Relaxed structures from a DFT study of the etch step (*NH)(*O)SiF2 + HF(g) + HF(g) → (*O)SiF3···*NH2 + HF(g) (HF adding across the Si-N back bond, with a second HF as the proton's relay; once the site has reacted with 1 HF) on amorphous Si2N2O with 1.7 NH2, 3.4 OH and 3.4 NH per nm²

They can include metastable forms, forms that only their symmetry keeps from distorting, and reference structures, such as a clean host or a free molecule. Many lattices were held, and may come from another functional. Learned potentials proposed many of the starting structures, and made any amorphous part.

A slab (4 F, 26 H, 38 N, 17 O and 35 Si atoms), relaxed in r2SCAN+rVV10 with the first 43 atoms held:
120
Lattice="10.922 0 0 0.0679 10.7905 0 0 0 27.5" pbc="T T F"
H 0.708 9.594 6
H 10.115 7.177 6.79
N 0.896 10.101 6.853
H 7.609 5.787 6.981
H 4.85 7.588 7.139
H 3.106 3.447 7.18
H 0.412 4.178 7.151
H 6.426 8.573 7.28
H 3.903 5.499 7.486
H 7.761 3.693 7.649
O 9.733 1.228 7.785
H 4.053 0.94 7.923
N 7.094 8.241 7.956
Si 10.594 10.637 7.956
N 2.712 3.195 8.079
Si 4.576 6.609 8.206
Si 7.427 6.565 8.23
Si 10.137 7.73 8.165
N 9.49 9.339 8.226
N 7.232 0.273 8.261
Si 1.631 9.395 8.302
H 3.095 9.39 8.338
N 7.762 3.069 8.437
Si 1.142 3.917 8.402
H 6.286 0.528 8.525
Si 8.35 1.501 8.583
N 0.922 7.84 8.628
Si 3.59 1.934 8.909
Si 7.85 9.495 8.861
N 6.018 6.035 9.082
N 8.939 6.819 9.06
N 0.775 10.541 9.269
N 3.588 7.161 9.469
O 0.424 2.97 9.571
N 1.164 5.246 9.554
Si 1.85 6.815 9.665
O 4.874 2.335 9.835
O 2.588 1.441 10.069
Si 8.107 3.356 10.133
N 8.503 1.684 10.305
N 9.365 4.446 10.44
Si 9.002 6.091 10.548
Si 0.161 4.258 10.594
Si 1.465 0.431 10.61
N 7.648 9.666 10.611
Si 6.16 5.464 10.722
N 6.687 3.831 10.951
Si 3.835 7.172 11.189
Si 7.764 0.545 11.258
Si 5.566 2.571 11.288
O 10.338 6.603 11.293
O 2.451 10.02 11.28
N 7.511 6.325 11.363
N 2.104 7.242 11.351
O 4.795 5.885 11.495
N 0.442 1.029 11.887
N 6.266 1.119 11.972
Si 1.809 8.761 12.077
N 0.142 9.092 12.097
O 4.394 8.36 12.156
O 4.572 3.377 12.265
N 0.407 4.004 12.336
Si 7.963 9.226 12.317
N 8.81 10.735 12.526
Si 10.412 7.628 12.563
Si 10.473 10.607 12.687
Si 0.843 2.403 12.869
Si 7.961 6.438 13.007
N 8.813 7.921 12.958
N 2.458 2.238 13.331
N 6.643 9.361 13.418
Si 5.923 0.2 13.463
Si 3.702 3.356 13.6
Si 10.671 5.041 13.691
N 8.917 5.168 13.7
N 0.33 6.701 13.717
N 2.321 8.619 13.731
Si 3.988 8.974 13.673
N 4.306 10.681 13.755
O 3.282 4.832 14.14
O 10.926 2.131 14.266
N 6.84 6.494 14.273
O 10.726 10.464 14.315
Si 3.254 1.135 14.43
O 6.624 1.02 14.702
Si 6.476 8.149 14.706
N 4.394 2.408 14.85
O 6.733 3.751 14.821
Si 1.354 7.616 14.762
Si 7.661 5.079 14.955
N 4.799 8.255 14.982
Si 0.347 0.864 15.243
N 0.374 4.542 15.206
Si 6.026 2.384 15.374
H 4.403 7.428 15.4
N 2.026 0.661 15.519
H 0.236 3.59 15.501
H 10.803 9.095 15.465
Si 3.108 5.188 15.71
N 2.26 6.657 15.909
O 0.482 8.446 15.864
H 0.049 5.143 15.954
O 7.409 8.602 15.972
F 4.574 5.477 16.284
H 2.312 10.784 16.252
N 8.146 5.24 16.568
H 2.708 7.261 16.603
H 7.551 7.922 16.64
H 9.564 0.856 16.68
O 10.522 0.96 16.671
F 2.621 4.036 16.667
H 8.946 5.793 16.843
N 6.342 2.291 17.046
H 1.1 6.353 17.022
H 8.017 4.452 17.188
H 6.28 1.38 17.48
H 5.905 2.98 17.646
F 0.508 6.148 17.782
H 1.813 6.673 18.765
F 2.691 6.995 18.85

A slab (4 F, 26 H, 38 N, 17 O and 35 Si atoms), relaxed in r2SCAN+rVV10 with the first 43 atoms held:
120
Lattice="10.922 0 0 0.0679 10.7905 0 0 0 27.5" pbc="T T F"
H 0.708 9.594 6
H 10.115 7.177 6.79
N 0.896 10.101 6.853
H 7.609 5.787 6.981
H 4.85 7.588 7.139
H 3.106 3.447 7.18
H 0.412 4.178 7.151
H 6.426 8.573 7.28
H 3.903 5.499 7.486
H 7.761 3.693 7.649
O 9.733 1.228 7.785
H 4.053 0.94 7.923
N 7.094 8.241 7.956
Si 10.594 10.637 7.956
N 2.712 3.195 8.079
Si 4.576 6.609 8.206
Si 7.427 6.565 8.23
Si 10.137 7.73 8.165
N 9.49 9.339 8.226
N 7.232 0.273 8.261
Si 1.631 9.395 8.302
H 3.095 9.39 8.338
N 7.762 3.069 8.437
Si 1.142 3.917 8.402
H 6.286 0.528 8.525
Si 8.35 1.501 8.583
N 0.922 7.84 8.628
Si 3.59 1.934 8.909
Si 7.85 9.495 8.861
N 6.018 6.035 9.082
N 8.939 6.819 9.06
N 0.775 10.541 9.269
N 3.588 7.161 9.469
O 0.424 2.97 9.571
N 1.164 5.246 9.554
Si 1.85 6.815 9.665
O 4.874 2.335 9.835
O 2.588 1.441 10.069
Si 8.107 3.356 10.133
N 8.503 1.684 10.305
N 9.365 4.446 10.44
Si 9.002 6.091 10.548
Si 0.161 4.258 10.594
Si 1.451 0.451 10.607
N 7.638 9.663 10.609
Si 6.166 5.468 10.733
N 6.683 3.831 10.955
Si 3.84 7.184 11.169
Si 7.744 0.551 11.259
Si 5.532 2.594 11.316
O 10.352 6.607 11.269
N 2.105 7.263 11.339
O 2.456 10.053 11.268
N 7.529 6.313 11.391
O 4.81 5.918 11.51
N 0.422 1.052 11.883
N 6.253 1.127 11.997
Si 1.813 8.793 12.044
O 4.408 8.408 12.072
N 0.146 9.123 12.085
O 4.55 3.445 12.28
N 0.458 4.009 12.335
Si 7.973 9.214 12.31
Si 10.434 7.647 12.523
N 8.798 10.734 12.518
Si 10.46 10.633 12.687
Si 0.893 2.396 12.873
Si 8.032 6.415 13.027
N 8.846 7.917 12.951
N 2.509 2.164 13.268
N 6.674 9.327 13.43
Si 5.971 0.181 13.5
Si 3.668 3.376 13.636
Si 4.019 8.938 13.611
Si 10.762 5.072 13.653
N 9.015 5.153 13.724
N 0.374 6.727 13.663
N 2.341 8.649 13.682
N 4.378 10.601 13.829
O 0.092 2.203 14.312
O 3.06 4.74 14.26
N 6.939 6.455 14.311
O 10.7 10.527 14.314
Si 3.299 1.093 14.395
H 4.592 6.957 14.562
O 6.697 0.983 14.735
O 6.787 3.705 14.711
Si 1.368 7.67 14.693
Si 6.47 8.089 14.689
N 4.461 2.345 14.758
N 4.757 7.94 14.794
Si 7.73 5.004 14.958
Si 0.407 0.886 15.247
Si 6.058 2.373 15.33
N 0.49 4.684 15.273
N 2.068 0.544 15.44
H 10.777 9.093 15.453
H 0.258 3.734 15.556
N 2.345 6.712 15.821
H 3.313 7.063 15.793
O 0.49 8.454 15.816
Si 2.466 4.793 15.911
H 10.878 5.288 15.904
O 7.212 8.642 16.03
F 2.292 3.184 16.126
H 2.331 10.577 16.085
F 3.977 4.929 16.556
N 8.184 5.015 16.57
H 9.643 0.905 16.699
O 10.603 0.976 16.687
H 2.007 6.979 16.747
H 7.292 8.017 16.758
N 6.324 2.382 17.019
H 8.893 5.586 17.01
H 7.898 4.228 17.14
H 6.345 1.481 17.479
H 5.723 3.008 17.544
F 1.745 5.014 17.481
H 0.461 5.645 17.861
F 10.554 6.135 17.874

A slab (4 F, 26 H, 38 N, 17 O and 35 Si atoms), relaxed in r2SCAN+rVV10 with the first 43 atoms held:
120
Lattice="10.922 0 0 0.0679 10.7905 0 0 0 27.5" pbc="T T F"
H 0.708 9.594 6
H 10.115 7.177 6.79
N 0.896 10.101 6.853
H 7.609 5.787 6.981
H 4.85 7.588 7.139
H 3.106 3.447 7.18
H 0.412 4.178 7.151
H 6.426 8.573 7.28
H 3.903 5.499 7.486
H 7.761 3.693 7.649
O 9.733 1.228 7.785
H 4.053 0.94 7.923
N 7.094 8.241 7.956
Si 10.594 10.637 7.956
N 2.712 3.195 8.079
Si 4.576 6.609 8.206
Si 7.427 6.565 8.23
Si 10.137 7.73 8.165
N 9.49 9.339 8.226
N 7.232 0.273 8.261
Si 1.631 9.395 8.302
H 3.095 9.39 8.338
N 7.762 3.069 8.437
Si 1.142 3.917 8.402
H 6.286 0.528 8.525
Si 8.35 1.501 8.583
N 0.922 7.84 8.628
Si 3.59 1.934 8.909
Si 7.85 9.495 8.861
N 6.018 6.035 9.082
N 8.939 6.819 9.06
N 0.775 10.541 9.269
N 3.588 7.161 9.469
O 0.424 2.97 9.571
N 1.164 5.246 9.554
Si 1.85 6.815 9.665
O 4.874 2.335 9.835
O 2.588 1.441 10.069
Si 8.107 3.356 10.133
N 8.503 1.684 10.305
N 9.365 4.446 10.44
Si 9.002 6.091 10.548
Si 0.161 4.258 10.594
Si 1.464 0.429 10.615
N 7.651 9.671 10.608
Si 6.16 5.465 10.72
N 6.69 3.833 10.95
Si 3.833 7.167 11.19
Si 7.769 0.547 11.264
Si 5.569 2.574 11.284
O 10.336 6.612 11.292
O 2.447 10.018 11.292
N 7.508 6.33 11.36
N 2.101 7.242 11.351
O 4.794 5.883 11.494
N 0.442 1.027 11.899
N 6.268 1.124 11.978
Si 1.811 8.756 12.093
N 0.146 9.096 12.127
O 4.389 8.348 12.166
O 4.573 3.389 12.25
N 0.412 4.006 12.332
Si 7.963 9.222 12.306
N 8.81 10.731 12.533
Si 10.408 7.629 12.569
Si 10.473 10.611 12.713
Si 0.85 2.406 12.868
Si 7.961 6.432 13.004
N 8.808 7.92 12.959
N 2.468 2.234 13.317
N 6.632 9.351 13.389
Si 5.913 0.186 13.452
Si 3.712 3.349 13.586
Si 10.657 5.038 13.676
N 8.908 5.154 13.674
N 0.323 6.696 13.716
N 2.326 8.591 13.749
Si 3.99 8.956 13.684
N 4.301 10.662 13.752
O 3.273 4.82 14.132
O 0.023 2.155 14.273
N 6.843 6.489 14.278
O 10.712 10.482 14.348
Si 3.261 1.129 14.414
O 6.606 0.962 14.728
Si 6.493 8.146 14.692
N 4.415 2.396 14.822
O 6.78 3.703 14.763
Si 1.343 7.594 14.776
Si 7.655 5.064 14.949
N 4.815 8.246 14.997
N 0.343 4.575 15.213
Si 0.343 0.891 15.26
Si 6.049 2.369 15.362
H 4.457 7.375 15.361
N 2.033 0.662 15.504
H 0.179 3.632 15.524
H 10.821 9.099 15.489
Si 3.09 5.156 15.7
H 10.842 5.192 15.902
N 2.25 6.628 15.934
O 0.492 8.438 15.881
O 7.469 8.522 15.947
H 7.67 9.458 16.061
H 2.312 10.756 16.21
F 4.55 5.446 16.292
H 2.769 7.269 16.536
O 10.448 0.95 16.644
F 2.602 3.992 16.645
N 8.109 5.24 16.557
H 8.474 6.117 16.902
N 6.356 2.332 17.027
H 8.354 4.45 17.137
H 1.201 6.209 17.113
H 10.634 1.668 17.266
H 6.24 1.478 17.55
H 6.099 3.135 17.585
F 0.627 5.895 17.853
F 10.716 3.487 18.001
H 0.215 4.338 17.973

A slab (4 F, 26 H, 38 N, 17 O and 35 Si atoms), relaxed in r2SCAN+rVV10 with the first 43 atoms held:
120
Lattice="10.922 0 0 0.0679 10.7905 0 0 0 27.5" pbc="T T F"
H 0.708 9.594 6
H 10.115 7.177 6.79
N 0.896 10.101 6.853
H 7.609 5.787 6.981
H 4.85 7.588 7.139
H 3.106 3.447 7.18
H 0.412 4.178 7.151
H 6.426 8.573 7.28
H 3.903 5.499 7.486
H 7.761 3.693 7.649
O 9.733 1.228 7.785
H 4.053 0.94 7.923
N 7.094 8.241 7.956
Si 10.594 10.637 7.956
N 2.712 3.195 8.079
Si 4.576 6.609 8.206
Si 7.427 6.565 8.23
Si 10.137 7.73 8.165
N 9.49 9.339 8.226
N 7.232 0.273 8.261
Si 1.631 9.395 8.302
H 3.095 9.39 8.338
N 7.762 3.069 8.437
Si 1.142 3.917 8.402
H 6.286 0.528 8.525
Si 8.35 1.501 8.583
N 0.922 7.84 8.628
Si 3.59 1.934 8.909
Si 7.85 9.495 8.861
N 6.018 6.035 9.082
N 8.939 6.819 9.06
N 0.775 10.541 9.269
N 3.588 7.161 9.469
O 0.424 2.97 9.571
N 1.164 5.246 9.554
Si 1.85 6.815 9.665
O 4.874 2.335 9.835
O 2.588 1.441 10.069
Si 8.107 3.356 10.133
N 8.503 1.684 10.305
N 9.365 4.446 10.44
Si 9.002 6.091 10.548
Si 0.161 4.258 10.594
Si 1.464 0.43 10.614
N 7.652 9.669 10.607
Si 6.16 5.464 10.72
N 6.689 3.831 10.951
Si 3.832 7.165 11.189
Si 7.768 0.546 11.261
Si 5.567 2.573 11.286
O 10.336 6.611 11.292
O 2.446 10.018 11.287
N 7.508 6.329 11.358
N 2.101 7.241 11.35
O 4.792 5.879 11.493
N 0.445 1.031 11.899
N 6.268 1.121 11.974
Si 1.808 8.757 12.087
N 0.143 9.095 12.121
O 4.391 8.347 12.161
O 4.577 3.38 12.265
N 0.412 4.007 12.336
Si 7.965 9.219 12.304
N 8.81 10.73 12.531
Si 10.409 7.627 12.57
Si 10.474 10.612 12.705
Si 0.852 2.409 12.874
Si 7.962 6.428 13.002
N 8.808 7.917 12.959
N 2.467 2.235 13.335
Si 5.912 0.182 13.445
N 6.632 9.347 13.386
Si 3.716 3.346 13.604
Si 10.66 5.037 13.688
N 8.911 5.154 13.679
N 0.326 6.697 13.718
N 2.323 8.599 13.741
Si 3.986 8.959 13.676
N 4.301 10.664 13.745
O 3.283 4.819 14.147
O 0.019 2.161 14.28
N 6.831 6.483 14.263
O 10.717 10.492 14.337
Si 3.263 1.124 14.424
O 6.608 0.955 14.72
Si 6.483 8.136 14.681
N 4.423 2.388 14.839
O 6.811 3.691 14.766
Si 1.345 7.603 14.772
Si 7.654 5.075 14.953
N 4.809 8.251 14.991
N 0.348 4.583 15.227
Si 0.358 0.893 15.258
Si 6.064 2.366 15.36
H 4.445 7.389 15.367
N 2.038 0.643 15.507
H 10.82 9.109 15.472
H 0.202 3.651 15.578
Si 3.094 5.17 15.714
H 10.885 5.226 15.914
N 2.261 6.649 15.928
O 0.49 8.451 15.87
O 7.457 8.488 15.948
H 7.569 9.424 16.142
H 2.316 10.755 16.231
F 4.554 5.467 16.299
H 2.782 7.293 16.524
N 8.064 5.315 16.566
O 10.577 0.995 16.702
F 2.602 4.011 16.659
H 9.676 1.321 16.789
H 8.293 6.259 16.854
N 6.43 2.329 17.017
H 8.568 4.629 17.116
H 1.196 6.316 17.142
H 6.408 3.21 17.515
H 6.075 1.588 17.604
F 0.622 6.091 17.906
F 10.255 3.894 18.058
H 10.81 4.659 18.079

A slab (4 F, 26 H, 38 N, 17 O and 35 Si atoms), relaxed in r2SCAN+rVV10 with the first 43 atoms held:
120
Lattice="10.922 0 0 0.0679 10.7905 0 0 0 27.5" pbc="T T F"
H 0.708 9.594 6
H 10.115 7.177 6.79
N 0.896 10.101 6.853
H 7.609 5.787 6.981
H 4.85 7.588 7.139
H 3.106 3.447 7.18
H 0.412 4.178 7.151
H 6.426 8.573 7.28
H 3.903 5.499 7.486
H 7.761 3.693 7.649
O 9.733 1.228 7.785
H 4.053 0.94 7.923
N 7.094 8.241 7.956
Si 10.594 10.637 7.956
N 2.712 3.195 8.079
Si 4.576 6.609 8.206
Si 7.427 6.565 8.23
Si 10.137 7.73 8.165
N 9.49 9.339 8.226
N 7.232 0.273 8.261
Si 1.631 9.395 8.302
H 3.095 9.39 8.338
N 7.762 3.069 8.437
Si 1.142 3.917 8.402
H 6.286 0.528 8.525
Si 8.35 1.501 8.583
N 0.922 7.84 8.628
Si 3.59 1.934 8.909
Si 7.85 9.495 8.861
N 6.018 6.035 9.082
N 8.939 6.819 9.06
N 0.775 10.541 9.269
N 3.588 7.161 9.469
O 0.424 2.97 9.571
N 1.164 5.246 9.554
Si 1.85 6.815 9.665
O 4.874 2.335 9.835
O 2.588 1.441 10.069
Si 8.107 3.356 10.133
N 8.503 1.684 10.305
N 9.365 4.446 10.44
Si 9.002 6.091 10.548
Si 0.161 4.258 10.594
Si 1.462 0.433 10.612
N 7.649 9.667 10.607
Si 6.16 5.465 10.722
N 6.688 3.83 10.953
Si 3.833 7.171 11.189
Si 7.764 0.545 11.26
Si 5.564 2.573 11.289
O 10.34 6.613 11.281
N 2.101 7.249 11.349
O 2.448 10.026 11.285
N 7.513 6.322 11.366
O 4.795 5.887 11.496
N 0.44 1.034 11.893
N 6.266 1.122 11.981
Si 1.811 8.766 12.084
N 0.143 9.101 12.115
O 4.387 8.357 12.158
O 4.576 3.383 12.269
N 0.419 4.005 12.336
Si 7.966 9.217 12.304
N 8.807 10.73 12.527
Si 10.415 7.629 12.557
Si 10.471 10.616 12.696
Si 0.856 2.405 12.872
Si 7.977 6.421 13.008
N 8.815 7.915 12.956
N 2.47 2.216 13.329
N 6.64 9.347 13.391
Si 5.917 0.181 13.456
Si 3.705 3.342 13.604
Si 10.685 5.043 13.69
N 8.93 5.15 13.699
N 0.338 6.696 13.695
N 2.315 8.62 13.74
Si 3.983 8.956 13.681
N 4.31 10.658 13.77
O 3.246 4.803 14.144
O 0.031 2.17 14.284
N 6.852 6.474 14.271
O 10.706 10.507 14.33
Si 3.258 1.116 14.437
O 6.619 0.961 14.73
Si 6.487 8.127 14.679
N 4.415 2.388 14.84
O 6.806 3.692 14.824
Si 1.332 7.616 14.761
Si 7.672 5.065 14.963
N 4.812 8.215 14.97
N 0.419 4.607 15.228
Si 0.364 0.894 15.257
H 4.47 7.327 15.306
Si 6.043 2.357 15.374
H 10.756 9.103 15.396
N 2.035 0.642 15.527
H 0.299 3.66 15.551
Si 3.019 5.176 15.707
O 0.4 8.436 15.816
H 10.938 5.219 15.936
N 2.277 6.7 15.905
O 7.454 8.483 15.951
H 7.529 9.419 16.163
H 2.307 10.738 16.246
F 4.502 5.442 16.278
H 2.902 7.359 16.378
N 8.182 5.26 16.553
O 10.542 1.023 16.687
H 9.584 1.113 16.684
F 2.561 4.023 16.683
H 8.379 6.175 16.931
N 6.346 2.27 17.052
H 8.063 4.548 17.255
H 1.381 6.843 17.379
H 6.074 1.417 17.525
H 6.02 3.056 17.603
F 2.617 9.188 17.665
H 1.933 8.621 17.993
F 1.153 7.152 18.265

A slab (4 F, 26 H, 38 N, 17 O and 35 Si atoms), relaxed in r2SCAN+rVV10 with the first 43 atoms held:
120
Lattice="10.922 0 0 0.0679 10.7905 0 0 0 27.5" pbc="T T F"
H 0.708 9.594 6
H 10.115 7.177 6.79
N 0.896 10.101 6.853
H 7.609 5.787 6.981
H 4.85 7.588 7.139
H 3.106 3.447 7.18
H 0.412 4.178 7.151
H 6.426 8.573 7.28
H 3.903 5.499 7.486
H 7.761 3.693 7.649
O 9.733 1.228 7.785
H 4.053 0.94 7.923
N 7.094 8.241 7.956
Si 10.594 10.637 7.956
N 2.712 3.195 8.079
Si 4.576 6.609 8.206
Si 7.427 6.565 8.23
Si 10.137 7.73 8.165
N 9.49 9.339 8.226
N 7.232 0.273 8.261
Si 1.631 9.395 8.302
H 3.095 9.39 8.338
N 7.762 3.069 8.437
Si 1.142 3.917 8.402
H 6.286 0.528 8.525
Si 8.35 1.501 8.583
N 0.922 7.84 8.628
Si 3.59 1.934 8.909
Si 7.85 9.495 8.861
N 6.018 6.035 9.082
N 8.939 6.819 9.06
N 0.775 10.541 9.269
N 3.588 7.161 9.469
O 0.424 2.97 9.571
N 1.164 5.246 9.554
Si 1.85 6.815 9.665
O 4.874 2.335 9.835
O 2.588 1.441 10.069
Si 8.107 3.356 10.133
N 8.503 1.684 10.305
N 9.365 4.446 10.44
Si 9.002 6.091 10.548
Si 0.161 4.258 10.594
Si 1.466 0.431 10.608
N 7.662 9.664 10.614
Si 6.164 5.466 10.724
N 6.69 3.832 10.953
Si 3.84 7.166 11.186
Si 7.774 0.541 11.262
Si 5.571 2.568 11.286
O 10.338 6.617 11.282
O 2.452 10.017 11.269
N 7.512 6.333 11.37
N 2.106 7.239 11.35
O 4.794 5.878 11.495
N 0.451 1.023 11.897
N 6.274 1.115 11.968
O 4.404 8.357 12.144
Si 1.817 8.76 12.067
N 0.151 9.088 12.128
O 4.573 3.365 12.262
N 0.399 4.007 12.332
Si 7.957 9.215 12.324
N 8.813 10.728 12.542
Si 10.418 7.615 12.569
Si 10.476 10.607 12.692
Si 0.84 2.417 12.862
Si 7.965 6.437 13.019
N 8.824 7.921 12.978
N 2.449 2.268 13.337
Si 5.916 0.184 13.448
N 6.623 9.337 13.407
Si 3.712 3.373 13.603
Si 10.654 5.018 13.713
N 8.91 5.154 13.689
N 0.344 6.672 13.71
N 2.343 8.612 13.715
Si 4.013 8.983 13.657
N 4.289 10.698 13.712
O 3.356 4.864 14.142
O 10.892 2.142 14.241
N 6.865 6.497 14.3
O 10.742 10.479 14.342
Si 3.254 1.149 14.41
O 6.609 0.988 14.699
O 6.728 3.712 14.72
Si 1.446 7.539 14.705
N 4.393 2.406 14.846
Si 6.469 8.139 14.751
Si 7.644 5.041 14.947
N 4.802 8.292 14.983
Si 0.351 0.924 15.249
N 0.328 4.507 15.228
H 0.122 9.269 15.177
Si 6.032 2.374 15.34
N 2.025 0.692 15.512
H 0.033 3.631 15.621
H 4.287 7.725 15.64
Si 3.231 5.239 15.714
O 0.49 8.499 15.721
H 0.265 5.22 15.944
N 2.341 6.667 15.862
O 7.296 8.61 16.063
H 2.254 0.083 16.29
F 4.702 5.473 16.28
H 8.105 8.16 16.345
H 10.499 8.011 16.364
N 8.094 5.07 16.56
H 9.57 0.948 16.691
O 10.532 1.009 16.68
F 2.701 4.109 16.678
H 1.98 6.808 16.808
N 6.38 2.311 17.009
H 8.665 5.793 16.969
F 9.699 7.546 16.991
H 7.987 4.246 17.133
H 6.31 1.405 17.455
H 5.957 3.014 17.601
H 10.729 6.815 17.892
F 0.585 6.351 18.192

A slab (3 F, 25 H, 38 N, 17 O and 35 Si atoms), relaxed in r2SCAN+rVV10 with the first 43 atoms held:
118
Lattice="10.922 0 0 0.0679 10.7905 0 0 0 27.5" pbc="T T F"
H 0.708 9.594 6
H 10.115 7.177 6.79
N 0.896 10.101 6.853
H 7.609 5.787 6.981
H 4.85 7.588 7.139
H 3.106 3.447 7.18
H 0.412 4.178 7.151
H 6.426 8.573 7.28
H 3.903 5.499 7.486
H 7.761 3.693 7.649
O 9.733 1.228 7.785
H 4.053 0.94 7.923
N 7.094 8.241 7.956
Si 10.594 10.637 7.956
N 2.712 3.195 8.079
Si 4.576 6.609 8.206
Si 7.427 6.565 8.23
Si 10.137 7.73 8.165
N 9.49 9.339 8.226
N 7.232 0.273 8.261
Si 1.631 9.395 8.302
H 3.095 9.39 8.338
N 7.762 3.069 8.437
Si 1.142 3.917 8.402
H 6.286 0.528 8.525
Si 8.35 1.501 8.583
N 0.922 7.84 8.628
Si 3.59 1.934 8.909
Si 7.85 9.495 8.861
N 6.018 6.035 9.082
N 8.939 6.819 9.06
N 0.775 10.541 9.269
N 3.588 7.161 9.469
O 0.424 2.97 9.571
N 1.164 5.246 9.554
Si 1.85 6.815 9.665
O 4.874 2.335 9.835
O 2.588 1.441 10.069
Si 8.107 3.356 10.133
N 8.503 1.684 10.305
N 9.365 4.446 10.44
Si 9.002 6.091 10.548
Si 0.161 4.258 10.594
Si 1.474 0.421 10.614
N 7.66 9.667 10.606
Si 6.159 5.459 10.717
N 6.688 3.83 10.951
Si 3.835 7.154 11.189
Si 7.771 0.547 11.264
Si 5.557 2.577 11.303
N 7.506 6.339 11.347
O 10.336 6.628 11.268
O 2.455 9.998 11.27
N 2.102 7.229 11.351
O 4.789 5.866 11.487
N 0.491 1.022 11.928
N 6.269 1.113 11.969
Si 1.815 8.745 12.079
N 0.151 9.094 12.126
O 4.397 8.332 12.163
O 4.595 3.381 12.314
N 0.406 4.006 12.341
Si 7.961 9.213 12.3
N 8.818 10.723 12.531
Si 10.406 7.626 12.555
Si 10.483 10.609 12.714
Si 0.884 2.421 12.886
Si 7.951 6.434 12.988
N 8.811 7.918 12.974
Si 5.908 0.159 13.435
N 2.483 2.354 13.408
N 6.618 9.307 13.368
N 8.903 5.158 13.64
Si 3.789 3.43 13.708
Si 10.629 5.027 13.673
N 0.318 6.673 13.681
N 2.336 8.575 13.734
Si 3.993 8.969 13.665
N 4.277 10.681 13.683
N 6.815 6.442 14.238
O 0.026 2.131 14.273
O 3.544 4.903 14.35
Si 3.285 1.155 14.406
O 10.718 10.462 14.357
O 6.912 3.555 14.624
O 6.635 0.893 14.705
Si 1.376 7.541 14.719
Si 6.462 8.102 14.685
N 4.466 2.348 14.855
Si 7.63 4.99 14.871
N 4.814 8.289 14.982
Si 0.377 0.876 15.253
Si 6.107 2.312 15.332
N 0.16 4.565 15.289
H 0.087 9.142 15.424
N 2.056 0.643 15.488
H 0.443 3.615 15.464
H 1.312 5.562 15.697
N 2.084 6.347 15.811
H 4.368 7.88 15.791
O 0.55 8.394 15.846
H 8.303 8.594 15.849
H 10.292 4.768 15.913
Si 3.645 5.298 15.99
O 7.359 8.484 16.003
F 5.153 4.656 16.18
H 2.349 10.724 16.178
N 8.201 5.106 16.47
O 10.58 0.989 16.697
H 9.619 1.051 16.709
H 1.93 6.735 16.743
F 2.869 4.224 16.893
H 8.106 6.003 16.93
N 6.493 2.252 16.996
F 4.156 6.522 16.974
H 7.908 4.357 17.088
H 6.507 1.326 17.406
H 5.972 2.879 17.595

A slab (3 F, 25 H, 38 N, 17 O and 35 Si atoms), relaxed in r2SCAN+rVV10 with the first 43 atoms held:
118
Lattice="10.922 0 0 0.0679 10.7905 0 0 0 27.5" pbc="T T F"
H 0.708 9.594 6
H 10.115 7.177 6.79
N 0.896 10.101 6.853
H 7.609 5.787 6.981
H 4.85 7.588 7.139
H 3.106 3.447 7.18
H 0.412 4.178 7.151
H 6.426 8.573 7.28
H 3.903 5.499 7.486
H 7.761 3.693 7.649
O 9.733 1.228 7.785
H 4.053 0.94 7.923
N 7.094 8.241 7.956
Si 10.594 10.637 7.956
N 2.712 3.195 8.079
Si 4.576 6.609 8.206
Si 7.427 6.565 8.23
Si 10.137 7.73 8.165
N 9.49 9.339 8.226
N 7.232 0.273 8.261
Si 1.631 9.395 8.302
H 3.095 9.39 8.338
N 7.762 3.069 8.437
Si 1.142 3.917 8.402
H 6.286 0.528 8.525
Si 8.35 1.501 8.583
N 0.922 7.84 8.628
Si 3.59 1.934 8.909
Si 7.85 9.495 8.861
N 6.018 6.035 9.082
N 8.939 6.819 9.06
N 0.775 10.541 9.269
N 3.588 7.161 9.469
O 0.424 2.97 9.571
N 1.164 5.246 9.554
Si 1.85 6.815 9.665
O 4.874 2.335 9.835
O 2.588 1.441 10.069
Si 8.107 3.356 10.133
N 8.503 1.684 10.305
N 9.365 4.446 10.44
Si 9.002 6.091 10.548
Si 0.161 4.258 10.594
Si 1.454 0.449 10.606
N 7.641 9.665 10.61
Si 6.166 5.468 10.732
N 6.683 3.831 10.956
Si 3.838 7.184 11.17
Si 7.745 0.553 11.261
Si 5.529 2.595 11.319
O 10.352 6.605 11.268
N 2.104 7.262 11.341
O 2.459 10.05 11.268
N 7.527 6.317 11.387
O 4.811 5.919 11.511
N 0.428 1.048 11.884
N 6.254 1.129 12
Si 1.811 8.791 12.044
O 4.403 8.407 12.079
N 0.144 9.12 12.075
O 4.551 3.445 12.287
N 0.456 4.004 12.334
Si 7.978 9.216 12.308
Si 10.436 7.645 12.521
N 8.801 10.736 12.521
Si 10.464 10.629 12.684
Si 0.897 2.393 12.875
Si 8.031 6.419 13.022
N 8.848 7.919 12.951
N 2.513 2.168 13.28
N 6.68 9.327 13.429
Si 5.973 0.182 13.502
Si 3.67 3.384 13.649
Si 4.007 8.939 13.615
Si 10.76 5.068 13.652
N 9.01 5.155 13.712
N 0.373 6.723 13.661
N 2.33 8.652 13.687
N 4.38 10.6 13.834
O 0.09 2.181 14.308
O 3.075 4.744 14.282
N 6.942 6.464 14.313
O 10.711 10.507 14.311
Si 3.306 1.097 14.401
H 4.582 6.956 14.565
O 6.703 0.977 14.739
Si 1.365 7.66 14.699
Si 6.46 8.096 14.682
N 4.477 2.343 14.757
O 6.825 3.698 14.752
N 4.752 7.94 14.793
Si 7.74 5.019 14.954
Si 0.414 0.869 15.245
Si 6.068 2.366 15.341
N 0.488 4.658 15.252
N 2.076 0.537 15.444
H 10.757 9.07 15.449
H 0.291 3.696 15.517
N 2.352 6.722 15.82
H 3.315 7.08 15.799
O 0.456 8.423 15.821
H 10.885 5.219 15.925
Si 2.467 4.793 15.952
O 7.179 8.66 16.036
F 2.316 3.173 16.13
H 2.346 10.582 16.098
F 3.99 4.935 16.58
N 8.251 5.081 16.556
H 9.642 0.907 16.683
O 10.604 0.95 16.684
H 2.006 6.948 16.754
H 7.004 8.16 16.839
N 6.325 2.365 17.032
H 8.712 5.863 16.99
H 8.004 4.338 17.197
F 1.696 5.042 17.421
H 6.289 1.462 17.487
H 5.733 3.012 17.543
